Relaxed surfaces of GeTiIr (F-43m)

Miller indices refer to the conventional cell with roughly a = 5.9 Å. A slab's termination, or an adsorbate's site, needn't be the most stable one. Unless it was free, the lattice is the bulk crystal's, which may come from another functional.

A (221) slab (11 Ge, 11 Ir and 11 Ti atoms), relaxed in r2SCAN with the first 12 atoms held:
33
Lattice="4.1875 0 0 0 12.5624 0 0 0 25.0635" pbc="T T F"
Ir 2.094 2.792 10.804
Ge 0 1.396 11.298
Ti 2.094 7.677 11.298
Ir 0 6.281 11.791
Ge 2.094 4.885 12.285
Ti 0 11.167 12.285
Ir 2.094 9.771 12.778
Ti 2.094 2.094 13.272
Ge 0 8.375 13.272
Ir 0 0.698 13.765
Ti 0 5.583 14.259
Ge 2.094 11.865 14.259
Ge 0 1.042 7.848
Ge 2.094 3 8.191
Ir 0 4.689 8.188
Ti 0 9.747 8.472
Ir 2.094 8.364 8.93
Ge 0 7.083 9.174
Ti 2.094 5.517 9.343
Ti 2.094 0.648 9.461
Ir 0 11.877 9.716
Ge 2.094 10.468 10.317
Ti 0 4.045 10.479
Ir 2.094 4.15 14.816
Ge 0 2.917 15.126
Ti 2.094 9.121 15.258
Ir 0 7.672 15.739
Ge 2.094 6.38 15.91
Ti 2.094 1.505 16.013
Ti 0 12.172 16.158
Ir 2.094 11.025 16.786
Ge 0 9.625 17.216
Ir 0 1.675 17.329

A (210) slab (20 Ge, 20 Ir and 20 Ti atoms), relaxed in r2SCAN:
60
Lattice="5.922 0 0 0 13.242 0 0 0 27.942" pbc="T T F"
Ir 4.297 2.098 7.555
Ge 5.786 0.194 8.047
Ti 3.015 0.179 8.133
Ge 3.144 6.399 8.057
Ir 4.527 11.429 8.715
Ir 1.52 4.758 8.821
Ge 5.874 9.41 9.169
Ti 3.034 9.446 9.318
Ge 2.84 2.735 9.431
Ti 5.855 2.675 9.415
Ti 1.205 7.263 9.776
Ir 4.414 7.368 9.831
Ir 1.42 0.678 9.934
Ti 2.949 5.235 10.714
Ge 5.779 5.243 10.7
Ti 5.865 11.941 10.728
Ge 2.929 11.982 10.679
Ir 1.485 9.923 11.205
Ir 4.381 3.292 11.365
Ge 2.958 7.951 11.915
Ti 2.881 1.32 12.027
Ge 5.87 1.331 12.033
Ti 5.84 8.007 12.027
Ir 1.412 6.004 12.568
Ir 4.385 12.592 12.669
Ge 2.893 3.995 13.345
Ti 2.89 10.612 13.257
Ge 5.888 10.612 13.282
Ti 5.87 3.997 13.358
Ir 4.372 8.602 13.932
Ir 1.411 1.991 14.01
Ti 2.909 6.596 14.584
Ge 5.854 6.599 14.597
Ge 2.927 13.223 14.66
Ti 5.851 13.224 14.685
Ir 1.424 11.243 15.273
Ir 4.373 4.589 15.374
Ti 2.879 2.586 15.915
Ge 2.909 9.262 15.909
Ti 5.842 9.274 15.915
Ge 5.919 2.643 16.027
Ir 1.42 7.301 16.577
Ir 4.446 0.67 16.737
Ge 2.818 5.35 17.242
Ti 5.91 5.359 17.228
Ti 2.904 11.895 17.214
Ge 5.89 11.854 17.263
Ir 4.381 9.916 18.008
Ir 1.453 3.225 18.111
Ti 4.166 3.331 18.166
Ti 2.894 7.919 18.527
Ge 5.801 7.859 18.511
Ti 0.073 1.148 18.624
Ge 2.913 1.184 18.773
Ir 4.481 5.835 19.121
Ir 1.566 12.406 19.227
Ti 0.054 10.414 19.809
Ge 0.183 4.195 19.885
Ge 2.825 10.4 19.895
Ir 1.336 8.495 20.387

A (221) slab (22 Ge, 22 Ir and 22 Ti atoms), relaxed in r2SCAN with the first 26 atoms held:
66
Lattice="4.1875 0 0 0 25.1248 0 0 0 25.557" pbc="T T F"
Ir 2.094 2.792 10.804
Ir 2.094 15.354 10.804
Ge 0 1.396 11.298
Ti 2.094 7.677 11.298
Ge 0 13.958 11.298
Ti 2.094 20.239 11.298
Ir 0 6.281 11.791
Ir 0 18.844 11.791
Ge 2.094 4.885 12.285
Ti 0 11.167 12.285
Ge 2.094 17.448 12.285
Ti 0 23.729 12.285
Ir 2.094 9.771 12.778
Ir 2.094 22.333 12.778
Ti 2.094 2.094 13.272
Ge 0 8.375 13.272
Ti 2.094 14.656 13.272
Ge 0 20.937 13.272
Ir 0 0.698 13.765
Ir 0 13.26 13.765
Ti 0 5.583 14.259
Ge 2.094 11.865 14.259
Ti 0 18.146 14.259
Ge 2.094 24.427 14.259
Ir 2.094 4.187 14.752
Ir 2.094 16.75 14.752
Ge 0 1.024 7.858
Ir 0 17.516 8.069
Ge 2.094 2.965 8.19
Ir 0 4.676 8.194
Ti 0 9.782 8.487
Ge 2.094 16.385 8.528
Ti 0 22.191 8.504
Ir 2.094 8.37 8.935
Ir 2.094 20.83 8.874
Ge 0 7.077 9.158
Ti 2.094 5.496 9.36
Ge 0 19.545 9.355
Ti 2.094 0.614 9.495
Ti 2.094 13.21 9.467
Ir 0 24.378 9.682
Ir 0 11.851 9.858
Ge 2.094 10.476 10.301
Ge 2.094 22.973 10.322
Ti 0 16.765 10.354
Ti 0 4.039 10.486
Ge 0 15.499 15.084
Ge 0 2.778 15.152
Ti 2.094 21.685 15.243
Ti 2.094 9.031 15.255
Ir 0 7.593 15.838
Ir 0 20.262 15.765
Ge 2.094 18.948 15.886
Ti 2.094 14.103 15.993
Ti 0 0.063 16.23
Ti 0 12.218 16.165
Ge 2.094 6.339 16.331
Ir 2.094 10.99 16.732
Ir 2.094 23.775 16.744
Ti 0 4.943 16.861
Ge 0 22.478 16.908
Ge 0 9.668 17.148
Ti 2.094 3.334 17.16
Ir 0 14.298 17.306
Ir 0 2.129 17.657
Ge 2.094 0.746 18.11

A (531) slab (22 Ge, 22 Ir and 22 Ti atoms), relaxed in r2SCAN with the first 26 atoms held:
66
Lattice="7.2529 0 0 2.4176 14.3029 0 0 0 25.711" pbc="T T F"
Ge 4.835 6.538 10.853
Ge 6.044 13.69 10.853
Ir 6.044 0.204 11.104
Ir 7.253 7.356 11.104
Ti 1.209 1.022 11.354
Ti 2.418 8.173 11.354
Ge 6.044 2.656 11.854
Ge 7.253 9.808 11.854
Ir 1.209 3.474 12.105
Ir 2.418 10.625 12.105
Ti 3.626 4.291 12.355
Ti 4.835 11.442 12.355
Ge 1.209 5.926 12.855
Ge 2.418 13.077 12.855
Ir 3.626 6.743 13.106
Ir 4.835 13.894 13.106
Ti 4.835 0.409 13.356
Ti 6.044 7.56 13.356
Ge 2.418 2.043 13.856
Ge 3.626 9.195 13.856
Ir 4.835 2.861 14.107
Ir 6.044 10.012 14.107
Ti 7.253 3.678 14.357
Ti 8.462 10.829 14.357
Ge 4.835 5.313 14.857
Ge 6.044 12.464 14.857
Ge 7.094 11.828 7.729
Ge 6.488 3.078 8.245
Ir 1.034 4.725 8.257
Ir 2.226 11.832 8.27
Ti 4.701 12.682 8.472
Ti 3.386 5.541 8.585
Ge 8.281 7.15 8.66
Ge 9.616 14.278 8.86
Ir 2.302 0.831 9.163
Ir 3.447 7.957 9.17
Ti 8.462 9.664 9.276
Ti 5.876 8.641 9.399
Ti 4.728 1.599 9.472
Ge 2.379 3.257 9.845
Ge 3.692 10.448 9.854
Ir 4.857 4.057 9.961
Ir 6.093 11.172 9.954
Ti 7.268 4.929 10.417
Ti 8.477 12.154 10.449
Ir 7.247 6.111 15.17
Ir 8.461 13.26 15.165
Ti 2.457 6.953 15.348
Ti 3.659 14.042 15.396
Ge 6.171 1.452 15.716
Ge 7.27 8.516 15.729
Ir 1.264 2.224 16.188
Ir 2.297 9.435 16.247
Ti 3.669 3.096 16.317
Ti 4.664 10.208 16.28
Ge 1.336 4.636 16.709
Ti 7.35 10.916 16.831
Ge 2.527 11.944 17.035
Ir 3.598 5.643 17.071
Ir 5.016 12.643 17.119
Ti 6.045 6.474 17.245
Ti 7.416 13.681 17.326
Ge 2.671 0.801 17.615
Ge 3.721 8.029 17.726
Ir 4.972 1.722 17.871
Ir 6.008 8.89 17.874
